Relaxed structures: MgTa on amorphous Al2O3

The learned potential PET-MAD made the oxide and the electrode by melting and quenching. DFT then relaxed the atoms toward forces of 0.1 eV/Å.

A periodic stack of oxide and electrode (Al58Mg30O87Ta29), relaxed in r2SCAN:
204
Lattice="10.5 0 0 0 10.5 0 0 0 27.1942" pbc="T T T"
O 7.583 8.176 0.17
Al 9.939 3.104 0.423
O 1.91 5.678 0.491
O 6.979 5.445 0.7
Al 0.275 6.119 0.728
O 1.223 2.971 1.038
O 4.342 1.506 1.169
O 4.141 4.376 1.17
O 9.13 1.687 1.264
O 6.582 2.967 1.38
O 9.888 4.697 1.406
O 2.413 9.358 1.377
Al 4.992 10.211 1.478
O 6.773 10.495 1.502
Al 9.986 0.122 1.597
Al 7.336 8.774 1.839
Al 7.469 1.543 1.855
Al 2.826 5.313 1.908
Al 4.906 2.962 1.973
O 5.553 8.433 1.997
O 0.308 7.367 2.053
O 0.881 0.823 2.33
Al 7.036 5.666 2.453
Al 1.837 8.123 2.476
O 9.035 9.366 2.453
O 3.12 6.949 2.606
O 7.853 7.222 2.732
Al 1.349 2.63 2.778
Al 2.442 0.137 2.881
Al 9.593 4.488 3.146
O 4.217 10.347 3.107
Al 4.739 7.427 3.181
O 7.871 4.332 3.281
O 2.094 4.414 3.297
O 5.526 5.853 3.328
Al 9.483 7.651 3.304
O 7.441 1.605 3.586
O 2.58 1.774 3.702
O 5.293 3.207 3.687
O 10.392 3.042 3.758
O 1.64 9.275 3.843
O 9.83 5.933 4.022
Al 7.112 3.209 4.456
Al 4.893 4.607 4.709
O 4.664 8.351 4.71
Al 4.899 10.122 4.726
O 9.735 0.363 5.022
Al 7.962 0.731 5.046
O 3.7 5.907 5.047
O 9.98 8.103 5.014
Al 2.249 4.89 5.09
Al 0.476 9.538 5.238
Al 10.127 2.125 5.279
Al 2.849 1.96 5.435
O 6.492 10.419 5.456
O 8.399 2.452 5.632
O 6.405 4.422 5.622
O 3.418 3.619 5.711
Al 9.966 6.4 5.734
O 3.987 0.691 5.785
Al 4.276 7.236 6.03
O 1.171 2.091 6.094
O 1.034 5.628 6.108
O 1.347 9.866 6.691
O 8.617 6.149 6.816
O 5.756 6.838 6.83
Al 6.935 5.467 7.044
O 2.967 7.643 7.059
Mg 5.451 0.709 7.24
Mg 1.012 1.028 7.848
Al 2.599 9.194 7.833
Mg 1.855 6.258 8.037
Mg 4.11 3.586 8.15
Mg 5.596 8.044 8.408
Mg 8.838 7.023 8.849
Ta 7.005 2.707 9.082
Mg 7.875 9.986 9.12
Mg 10.207 4.288 9.623
Ta 4.249 10.386 9.769
Ta 6.152 5.388 9.882
Ta 1.465 9.782 10.323
Mg 9.607 1.453 10.421
Ta 2.104 2.087 10.558
Ta 2.781 4.799 10.604
Ta 4.824 2.824 10.833
Ta 3.683 7.621 10.843
Ta 0.766 6.854 10.853
Ta 6.394 8.129 11.098
Ta 6.709 0.905 11.266
Ta 7.635 3.494 11.564
Ta 8.462 6.092 11.608
Ta 9.332 8.927 11.868
Ta 3.925 0.394 12.29
Ta 0.318 4.027 12.441
Ta 5.35 5.352 12.434
Ta 0.901 0.909 12.685
Ta 1.755 8.778 12.841
Ta 2.526 6.069 13.045
Ta 2.959 3.172 13.149
Mg 8.765 1.645 13.406
Ta 5.69 2.599 13.588
Ta 10.282 6.757 13.636
Mg 4.565 8.136 13.614
Mg 6.794 10.123 13.832
Mg 7.429 7.359 14.02
Mg 8.335 4.49 14.366
Ta 10.071 9.609 14.5
Ta 2.728 0.251 14.704
Ta 4.359 5.192 14.936
Ta 1.231 4.751 15.123
Ta 0.713 2.102 15.271
Mg 1.947 7.749 15.582
Ta 3.297 2.846 15.885
Mg 5.382 0.695 16.207
Mg 8.382 1.459 16.244
Mg 9.755 7.037 16.501
Mg 4.677 8.366 16.528
Mg 6.142 3.474 16.576
Mg 7.674 9.116 16.608
Mg 6.701 6.256 16.905
Mg 9.183 4.243 17.327
Mg 0.179 10.039 17.329
Mg 3.475 5.569 17.537
Mg 2.835 0.376 17.622
Mg 1.309 3.186 18.134
Mg 4.085 2.901 18.855
Mg 2.197 7.969 18.967
Mg 7.059 3.071 19.403
O 2.37 3.546 20.046
O 3.784 8.298 20.106
Al 2.833 5.375 20.193
Al 9.116 4.723 20.281
O 6.848 9.695 20.596
O 7.985 1.958 20.715
O 7.305 4.633 20.659
Al 5.365 8.719 20.665
O 6.424 7.254 20.808
O 9.57 8.249 20.846
O 1.778 6.86 20.925
O 10.256 3.45 21.05
Al 7.9 8.311 21.155
Al 5.989 5.6 21.308
O 0.554 1.173 21.407
Al 1.541 2.79 21.429
Al 7.08 0.703 21.495
O 4.136 5.469 21.506
O 9.706 5.703 21.71
Al 0.143 7.192 21.678
Al 9.447 1.856 21.766
Al 3.148 7.99 21.783
O 4.666 9.019 22.279
O 1.942 9.171 22.344
O 5.619 1.019 22.392
O 8.568 0.341 22.476
O 2.672 1.666 22.458
Al 1.48 0.333 22.608
O 1.737 4.294 22.621
Al 10.424 4.424 22.761
O 7.687 8.283 22.937
Al 4.269 1.84 23.149
O 6.26 5.634 23.124
Al 3.276 5.086 23.194
O 9.927 2.744 23.309
O 4.558 3.563 23.387
O 3.012 7.082 23.358
O 0.26 7.322 23.526
Al 5.226 9.833 23.779
Al 6.659 7.204 23.869
Al 8.413 9.773 23.883
Al 1.533 8.48 23.987
Al 6.096 4.12 24.087
O 7.444 2.968 24.183
O 0.819 10.267 24.199
O 9.761 4.979 24.388
O 6.795 10.283 24.449
O 5.287 8.104 24.544
O 4.29 0.722 24.577
Al 9.229 3.276 24.84
Al 9.494 6.721 24.793
Al 7.264 1.372 25.029
O 3.381 5.38 24.981
O 9.187 8.628 24.97
O 8.942 0.845 25.125
Al 3.83 7.161 25.116
O 7.598 6.574 25.226
O 2.499 8.402 25.548
Al 0.123 0.552 25.679
O 5.791 4.389 25.814
O 0.251 2.487 25.99
O 3.486 2.897 26.23
O 6.252 1.882 26.325
Al 4.56 1.341 26.39
O 1.858 0.621 26.477
O 8.581 3.533 26.52
Al 4.124 4.735 26.473
O 4.783 6.613 26.618
O 10.018 6.924 26.571
Al 1.915 2.367 26.73
Al 6.584 6.749 26.738
Al 9.172 8.512 26.686
Al 2.733 9.623 26.839
O 4.431 10.057 26.947
Al 6.906 3.738 27.021
O 10.115 9.938 27.147

A periodic stack of oxide and electrode (Al58Mg30O87Ta29), relaxed in r2SCAN:
204
Lattice="10.5 0 0 0 10.5 0 0 0 27.2521" pbc="T T T"
Al 2.756 6.157 0.085
O 6.13 3.543 0.167
O 8.96 4.87 0.3
Al 0.318 0.825 0.427
O 6.215 6.017 0.353
Al 5.69 1.892 0.535
O 3.487 4.43 0.499
O 3.931 1.57 0.569
O 1.628 10.112 0.693
Al 2.767 2.88 0.826
Al 3.46 10.328 0.763
Al 7.265 4.72 0.936
O 1.052 6.178 0.96
Al 5.686 7.665 0.955
Al 0.982 8.093 0.957
O 3.981 7.058 1.242
O 9.662 8.293 1.189
Al 10.098 5.442 1.591
O 4.893 9.631 1.582
O 10.26 1.446 2.023
O 6.141 1.549 2.223
O 7.98 9.888 2.317
O 6.636 7.712 2.443
O 1.884 8.229 2.534
O 2.372 2.778 2.555
O 7.431 4.19 2.58
Al 6.217 10.257 2.628
O 9.003 6.31 2.724
Al 8.45 8.065 2.7
O 0.167 4.304 2.826
Al 3.303 7.128 2.878
Al 9.123 0.51 3.073
Al 0.651 2.617 3.085
O 2.645 5.576 3.278
Al 6.654 2.84 3.457
Al 3.218 3.946 3.683
O 8.053 1.612 3.937
Al 8.223 5.159 4.003
Al 1.121 8.801 4.003
O 10.28 9.967 4.013
O 4.878 3.356 4.084
Al 6.261 7.698 4.207
Al 0.911 5.375 4.274
O 4.349 7.591 4.293
O 5.979 9.675 4.29
O 8.105 8.184 4.487
O 0.449 1.909 4.67
O 6.765 6.032 4.715
O 0.972 7.182 4.8
O 2.402 9.604 4.93
O 7.443 3.716 5.02
O 1.954 4.039 4.967
O 9.749 5.135 5.089
Al 10.44 0.273 5.733
Al 7.961 2.147 5.684
Al 3.59 8.414 5.706
O 6.189 1.612 5.941
Al 4.957 2.957 5.876
Al 6.009 10.339 5.928
O 3.366 2.122 6.045
Al 1.469 2.645 6.026
Al 2.92 0.4 6.146
Al 8.373 8.3 6.225
O 9.006 0.987 6.416
Al 6.935 5.305 6.413
O 10.091 8.934 6.448
O 4.364 9.905 6.441
Al 0.801 7.585 6.584
O 1.333 0.827 6.707
O 5.427 4.354 6.841
Al 9.795 4.806 6.905
O 7.221 9.529 6.913
O 7.545 6.942 7.046
O 2.503 7.864 6.973
O 0.507 3.509 7.194
O 0.113 6.294 7.48
Mg 8.523 0.29 8.25
Mg 6.416 8.16 8.365
Mg 8.018 3.567 8.813
Mg 3.297 7.814 8.827
Mg 5.126 4.683 8.865
Mg 0.422 2.974 9.103
Mg 0.395 6.318 9.475
Mg 6.016 1.377 9.741
Mg 2.4 0.869 10.166
Ta 7.977 6.264 10.158
Mg 0.151 9.426 10.419
Mg 2.562 4.565 10.84
Ta 5.291 6.901 10.782
Ta 8.914 1.738 10.879
Ta 7.684 8.873 11.137
Ta 4.621 9.737 11.14
Ta 9.598 4.457 11.346
Ta 6.681 3.632 11.518
Mg 2.461 7.509 11.773
Ta 4.243 2.052 12.081
Ta 9.8 7.211 12.288
Ta 0.914 2.418 12.42
Ta 6.918 0.85 12.476
Ta 7.182 6.028 12.719
Ta 9.657 0.03 12.909
Ta 4.342 5.165 13.064
Ta 5.328 8.164 13.138
Ta 2.251 10.487 13.072
Ta 8.845 2.932 13.586
Ta 1.255 5.192 13.65
Ta 7.912 8.52 13.89
Ta 4.894 0.264 14.149
Ta 6.026 3.153 14.3
Mg 2.973 2.453 14.56
Mg 3.069 7.594 14.639
Mg 0.369 8.672 14.701
Mg 8.93 5.668 14.889
Ta 0.23 1.179 15.099
Ta 7.857 0.604 15.241
Ta 5.783 6.114 15.221
Ta 0.401 3.749 15.8
Ta 3.247 4.999 15.776
Mg 2.781 10.169 16.036
Mg 5.903 8.931 16.147
Ta 0.942 6.354 16.239
Ta 8.042 3.038 16.339
Ta 5.575 1.433 16.59
Mg 8.741 8.06 16.653
Mg 2.865 2.272 17.413
Mg 5.39 4.247 17.503
Mg 3.495 7.346 17.546
Mg 10.237 2.269 18.094
Mg 9.318 5.251 18.064
Mg 0.726 9.187 18.078
Mg 6.679 6.74 18.322
Mg 8.02 10.385 18.336
Mg 1.945 4.915 18.454
Mg 4.428 10.11 18.594
Mg 6.434 2.208 19.189
O 3.525 8.355 19.445
O 0.248 2.309 20.045
O 1.144 9.946 20
O 6.36 7.461 20.222
O 9.027 10.178 20.346
O 1.851 4.909 20.449
Al 6.053 4.786 20.528
Al 10.471 0.671 20.61
Al 4.639 7.479 20.571
Al 0.38 6.257 20.704
O 5.937 3.041 20.853
O 4.465 5.697 20.89
Al 2.391 9.036 20.895
Al 0.827 3.554 21.143
O 9.294 7.19 21.109
Al 7.526 6.992 21.453
O 1.609 7.475 21.495
Al 9.188 8.911 21.542
Al 3.263 4.626 21.689
O 4.159 8.688 21.764
O 2.262 3.08 22.026
O 10.464 4.846 22.09
O 6.919 0.772 22.172
O 6.929 5.502 22.169
O 10.062 1.258 22.396
Al 5.742 2.237 22.41
O 7.629 8.524 22.41
O 2.233 10.178 22.39
O 4.494 3.669 22.875
O 10.176 9.271 22.937
O 4.372 1.111 23.049
Al 8.363 1.555 22.964
Al 3.928 9.778 23.133
O 2.956 5.648 23.167
Al 2.154 7.191 23.178
O 7.27 2.936 23.302
Al 6.966 9.883 23.273
Al 0.829 0.175 23.406
Al 3.125 2.345 23.384
Al 7.081 4.641 23.741
Al 10.315 5.295 23.778
O 0.57 6.888 24.01
O 3.073 8.4 24.105
O 1.61 1.589 24.195
O 5.544 9.561 24.23
O 8.125 0.345 24.328
Al 4.016 4.825 24.363
O 8.652 5.115 24.478
Al 10.253 8.416 24.498
O 3.116 3.366 24.948
O 5.761 4.785 24.93
O 0.939 9.677 25.011
O 0.397 4.241 25.149
Al 1.488 2.864 25.395
O 9.028 8.123 25.614
Al 2.45 8.978 25.633
O 8.794 2.593 25.932
Al 9.26 4.208 25.921
O 3.775 5.892 25.858
Al 8.136 1.05 25.955
Al 5.641 9.763 25.994
O 3.886 9.768 26.356
O 6.417 0.833 26.525
Al 5.095 4.92 26.692
O 1.988 7.765 26.765
O 9.26 0.113 26.993
O 6.695 8.694 27.013
O 1.315 2.298 27.097
Al 8.596 8.883 27.075

A periodic stack of oxide and electrode (Al58Mg30O87Ta29), relaxed in r2SCAN:
204
Lattice="10.5 0 0 0 10.5 0 0 0 27.4966" pbc="T T T"
O 4.595 2.106 0.107
O 10.134 7.207 0.132
O 5.927 10.129 0.118
O 6.739 3.824 0.216
O 4.003 5.115 0.307
Al 5.798 8.455 0.417
O 0.474 1.437 0.607
Al 5.086 3.752 0.624
Al 0.701 3.224 0.818
O 7.466 7.905 0.847
Al 5.697 0.983 1.104
O 0.345 9.391 1.267
Al 7.895 3.259 1.352
O 9.601 3.675 1.437
Al 2.529 5.112 1.413
O 4.406 8.127 1.36
O 7.351 1.542 1.739
O 2.338 3.293 1.684
O 1.484 6.55 1.769
Al 0.148 7.676 1.884
Al 0.715 0.411 2.072
O 4.925 3.614 2.412
O 4.716 0.969 2.584
O 9.176 6.704 2.594
Al 7.557 7.493 2.682
O 2.279 0.71 2.776
Al 3.452 2.391 2.766
O 7.688 4.244 2.831
O 6.016 6.48 2.792
Al 4.394 7.288 2.844
Al 8.074 0.537 3.023
Al 9.372 4.916 3.033
O 3.339 5.871 3.089
O 7.506 9.321 3.125
O 9.857 0.714 3.164
O 0.683 4.609 3.203
Al 6.049 4.726 3.26
Al 3.68 10.362 3.515
Al 1.643 6.182 3.641
O 0.798 7.77 3.848
O 4.104 8.667 4.018
O 2.907 3.011 4.408
Al 1.271 3.663 4.621
O 7.942 1.034 4.753
O 7.384 7.352 4.813
O 9.304 4.979 4.929
Al 7.554 9.076 4.931
Al 9.874 0.731 5.01
O 6.096 4.77 4.975
O 3.677 0.605 5.088
O 9.218 9.472 5.238
O 10.447 2.541 5.285
Al 0.258 8.662 5.296
O 1.52 5.332 5.352
O 0.95 10.321 5.438
Al 6.414 6.304 5.831
Al 4.567 8.767 5.825
O 6.143 9.706 5.798
Al 3.825 2.47 5.925
O 5.565 2.166 5.993
Al 9.218 3.6 6.098
Al 10.466 5.829 6.064
Al 2.434 0.23 6.295
Al 6.859 0.98 6.255
O 4.84 7.039 6.255
Al 6.149 3.818 6.525
O 0.092 7.467 6.553
O 7.782 2.916 6.784
O 4.33 4.115 6.851
O 3.238 9.267 6.863
O 2.6 1.827 7.033
O 9.94 4.703 7.346
O 6.862 5.394 7.282
Al 3.757 5.737 7.492
Mg 0.18 7.711 8.541
Mg 8.112 1.954 8.708
Mg 7.706 9.566 8.659
Mg 0.799 4.494 8.806
Mg 8.151 5.093 8.803
Mg 2.863 9.064 8.79
Mg 2.14 1.886 8.937
Mg 5.673 6.862 9.478
Mg 4.815 3.997 9.662
Ta 10.465 10.473 9.832
Mg 5.15 0.785 10.01
Ta 2.892 6.258 10.089
Ta 9.02 8.255 10.965
Ta 9.884 2.34 11.161
Ta 7.776 0.422 11.262
Ta 7.078 3.058 11.343
Mg 10.498 5.722 11.282
Ta 1.296 8.313 11.274
Ta 3.945 8.509 11.336
Ta 2.406 0.687 11.515
Mg 1.982 3.855 11.485
Ta 7.596 5.758 11.616
Ta 6.54 8.363 11.769
Ta 4.359 2.703 12.206
Ta 4.92 5.595 12.289
Ta 10.315 10.32 12.602
Ta 5.303 0.257 12.941
Ta 2.451 6.507 13.187
Mg 9.323 4.264 13.413
Ta 1.051 2.105 13.609
Ta 8.379 1.531 13.69
Ta 10.312 7.61 13.654
Ta 2.359 9.466 13.755
Ta 4.953 8.19 14.077
Ta 7.894 9.329 14.056
Mg 6.237 3.664 14.22
Ta 7.405 6.549 14.227
Ta 2.934 4.109 14.51
Ta 3.645 1.583 14.754
Mg 0.029 10.301 15.32
Ta 6.285 0.66 15.519
Ta 4.637 5.97 15.485
Mg 0.124 5.147 15.723
Ta 2.186 7.38 15.774
Ta 3.872 9.715 16.06
Mg 8.402 2.933 16.23
Mg 9.423 7.753 16.43
Mg 1.212 2.28 16.596
Mg 6.51 8.311 16.575
Mg 5.125 3.171 16.898
Mg 7.248 5.518 17.163
Mg 8.515 0.147 17.38
Mg 2.55 4.921 17.462
Mg 1.478 9.525 17.706
Mg 4.146 7.458 18.232
Mg 5.481 0.046 18.36
Mg 9.695 3.786 18.856
Mg 0.313 6.67 18.923
Mg 7.854 8.115 19.249
O 3.886 7.536 20.263
O 5.392 10.26 20.376
O 8.973 2.982 20.579
O 2.146 4.944 20.596
O 1.169 7.576 20.563
Al 2.602 6.553 20.963
Al 4.236 9.081 21.018
O 0.944 2.166 21.133
O 6.108 2.605 21.11
O 2.636 9.987 21.145
Al 7.565 3.666 21.264
O 7.488 5.474 21.346
Al 9.041 6.436 21.274
O 8.404 8.153 21.281
O 10.345 10.339 21.336
Al 6.317 0.838 21.387
Al 1.099 9.093 21.372
Al 9.746 1.663 21.515
O 8.039 0.659 21.604
O 3.327 2.441 21.575
Al 1.88 3.603 21.588
Al 2.22 1.075 21.765
Al 4.752 3.275 22.061
O 4.814 4.995 22.073
Al 8.84 9.647 22.055
Al 6.365 5.389 22.729
O 4.619 8.602 22.677
O 2.533 6.667 22.794
O 5.59 0.611 22.981
O 9.756 6.288 22.993
O 7.285 3.785 23.107
O 0.846 8.667 23.085
O 9.825 2.301 23.257
O 1.644 0.757 23.416
O 1.804 3.691 23.414
Al 0.894 6.951 23.472
Al 4.048 7.093 23.677
O 9.137 9.883 23.803
O 4.714 3.102 23.903
O 5.923 6.634 23.859
Al 4.944 9.721 24.088
Al 8.473 2.966 24.203
Al 0.431 10.059 24.208
Al 0.984 2.209 24.312
Al 5.703 1.717 24.366
Al 3.211 3.912 24.539
Al 9.364 5.862 24.748
O 6.612 9.261 24.799
O 7.436 1.581 24.871
O 3.763 8.508 24.912
O 3.715 5.589 24.967
O 0.552 6.335 25.125
Al 8.048 10.353 25.137
O 4.588 0.65 25.212
O 9.072 4.242 25.176
Al 6.64 7.525 25.163
O 0.138 1.04 25.406
O 2.508 2.61 25.569
O 8.295 7.108 25.577
O 0.866 9.145 25.688
Al 2.542 8.893 26.168
Al 3.469 1.327 26.412
O 5.547 7.278 26.531
Al 4.023 6.358 26.557
O 8.94 9.793 26.598
O 2.512 7.244 26.84
Al 0.327 0.003 26.898
Al 0.958 6.345 26.872
O 2.529 10.467 26.959
Al 8.742 8.076 27.099
O 1.275 4.718 27.477

A periodic stack of oxide and electrode (Al58Mg30O87Ta29), relaxed in r2SCAN:
204
Lattice="10.5 0 0 0 10.5 0 0 0 28.3356" pbc="T T T"
O 7.68 9.742 0.135
Al 3.41 1.268 0.169
O 4.279 2.807 0.155
O 5.35 7.57 0.392
Al 9.01 5.348 0.523
Al 1.745 5.606 0.528
O 4.753 10.493 0.562
O 8.412 3.652 0.749
Al 4.105 8.845 0.693
Al 5.869 3.258 0.763
Al 9.476 9.718 0.82
Al 6.448 0.115 1.043
O 6.825 1.81 1.052
O 7.908 6.498 1.058
O 9.611 0.946 1.166
O 0.095 5.228 1.223
O 0.845 9.543 1.195
O 2.029 7.181 1.393
Al 6.296 6.507 1.541
Al 0.985 0.806 1.567
O 5.463 4.873 1.617
Al 8.623 2.252 1.912
O 2.314 4.55 2.027
O 2.725 1.353 2.069
O 9.138 8.806 2.278
O 3.731 8.968 2.448
Al 3.937 4.838 2.567
O 10.363 2.795 2.743
Al 0.664 4.363 2.687
O 6.476 9.823 2.698
Al 2.613 7.672 2.951
O 6.516 7.217 3.208
Al 7.695 8.603 3.269
O 0.537 0.261 3.385
O 7.784 2.136 3.424
O 3.836 6.406 3.407
Al 10.401 9.113 3.519
Al 3.39 2.028 3.558
Al 4.877 9.763 3.606
O 4.307 3.599 3.761
O 4.814 1.001 4.003
Al 0.407 1.814 4.149
O 1.305 8.092 4.105
O 0.588 4.938 4.351
Al 5.186 7.037 4.416
Al 6.572 1.541 4.485
O 1.982 2.591 4.55
O 8.914 8.689 4.615
O 4.789 8.627 4.908
Al 4.929 4.012 5.419
O 7.237 0.321 5.512
O 5.647 5.689 5.464
O 10.08 1.504 5.619
Al 1.994 4.264 5.61
O 6.259 2.893 5.659
Al 10.059 5.227 5.79
Al 1.408 7.548 5.883
O 8.366 4.82 5.954
O 2.284 6.061 6.075
O 10.218 6.955 6.211
Al 8.675 0.633 6.345
Al 8.94 8.196 6.315
O 3.548 3.946 6.431
Al 7.013 5.878 6.622
O 0.508 3.955 6.681
Al 7.523 3.399 6.794
O 7.492 7.493 6.982
O 1.723 8.925 6.951
O 9.45 9.703 7.083
Al 10.43 2.366 7.168
O 8.602 2.173 7.404
O 6.688 4.59 7.777
Mg 3.411 5.543 7.783
Mg 3.598 8.92 7.907
O 0.707 1.129 8.09
Al 0.552 9.816 8.067
Mg 6.705 8.207 8.836
Mg 1.544 7.397 9.52
Mg 7.071 4.891 9.678
Mg 0.805 1.447 10.053
Mg 2.17 4.301 10.505
Mg 9.342 9.207 10.489
Mg 8.02 1.903 10.743
Ta 4.42 8.05 10.716
Mg 9.881 6.17 11.106
Mg 4.787 5.126 11.453
Mg 5.052 2.199 11.618
Ta 6.57 9.636 11.641
Ta 7.222 7.11 11.717
Ta 1.598 9.492 11.746
Ta 2.314 6.804 12.14
Mg 0.011 3.646 12.343
Ta 7.623 4.358 12.42
Ta 2.168 1.736 12.526
Ta 10.043 0.893 12.751
Ta 4.043 9.819 12.804
Ta 5.053 7.175 13.326
Ta 9.912 8.542 13.31
Ta 6.994 1.148 13.5
Ta 2.859 4.621 13.857
Ta 7.333 8.864 14.243
Ta 5.655 4.066 14.277
Mg 0.044 5.685 14.277
Ta 4.058 1.671 14.423
Ta 7.585 6.094 14.516
Ta 2.32 7.67 14.538
Ta 1.651 10.311 14.678
Ta 8.567 3.272 14.813
Ta 0.979 2.499 14.998
Ta 9.167 0.489 15.267
Mg 4.799 9.419 15.54
Ta 10.249 8.306 16.017
Ta 6.319 1.552 16.072
Mg 4.657 6.41 16.05
Ta 3.682 3.59 16.265
Mg 1.808 5.89 16.882
Mg 6.597 4.355 17.026
Mg 9.413 5.294 17.014
Ta 3.274 1.048 17.051
Mg 7.291 7.452 17.149
Ta 2.425 8.839 17.102
Ta 0.515 0.298 17.313
Ta 8.87 2.368 17.374
Mg 8.079 10.095 17.737
Mg 1.169 3.081 17.929
Mg 5.171 9.654 18.4
Mg 6.278 1.982 18.975
Mg 3.995 6.802 18.973
Mg 0.226 8.336 18.952
Mg 3.827 3.722 19.276
Mg 2.338 0.227 19.677
Mg 9.616 0.949 19.955
Al 9.717 3.952 20.048
Mg 6.633 5.289 19.954
O 8.508 5.262 20.417
O 0.053 7.88 20.856
O 0.372 5.133 21
O 9.906 2.539 21.151
O 2.985 3.847 21.234
Al 9.544 6.432 21.177
O 2.083 0.787 21.62
O 8.59 0.279 21.693
Al 4.525 4.869 21.849
O 6.183 5.751 22.026
Al 1.725 5.092 22.133
O 8.312 7.502 22.064
Al 2.424 2.441 22.154
Al 8.832 1.922 22.373
Al 0.82 8.191 22.383
Al 8.572 9.246 22.524
O 3.282 5.957 22.629
O 2.468 8.74 22.622
O 7.858 3.228 22.921
Al 3.012 10.467 22.915
O 0.805 6.523 23.07
Al 6.785 7.209 23.051
Al 6.838 4.529 23.193
O 1.594 3.601 23.268
O 5.224 3.778 23.296
O 3.521 1.699 23.369
O 10.188 9.149 23.371
Al 3.455 7.495 23.561
O 5.173 7.809 23.56
O 7.21 9.06 23.659
O 9.347 1.519 24.063
Al 4.901 2.321 24.306
O 7.341 5.9 24.271
O 3.915 9.938 24.324
Al 5.632 9.425 24.455
O 6.216 1.047 24.714
Al 0.433 5.996 24.704
O 9.747 4.704 24.817
Al 2.246 3.561 24.942
Al 9.85 2.954 25.033
Al 7.971 1.016 25.149
Al 10.209 9.13 25.161
O 1.919 5.247 25.273
O 9.863 7.305 25.318
O 2.852 7.699 25.257
O 3.906 3.249 25.571
Al 8.468 6.139 25.638
O 1.003 2.473 25.657
O 1.134 9.966 25.778
O 8.67 9.954 25.766
Al 3.336 9.402 26.032
O 8.504 2.424 26.19
O 5.21 8.907 26.17
Al 2.773 6.299 26.447
O 4.639 5.977 26.457
O 7.396 7.379 26.547
Al 1.561 1.004 26.552
O 3.297 0.652 26.694
Al 5.644 7.347 26.887
Al 4.4 4.157 27.084
O 8.731 5.133 27.101
Al 8.251 8.814 27.091
Al 7.924 3.58 27.344
O 6.21 3.882 27.43
O 1.277 6.704 27.433
O 2.909 4.909 27.733
O 9.891 8.64 27.765
O 2.899 8.757 27.751
O 1.545 1.375 28.273
Al 1.217 8.251 28.33
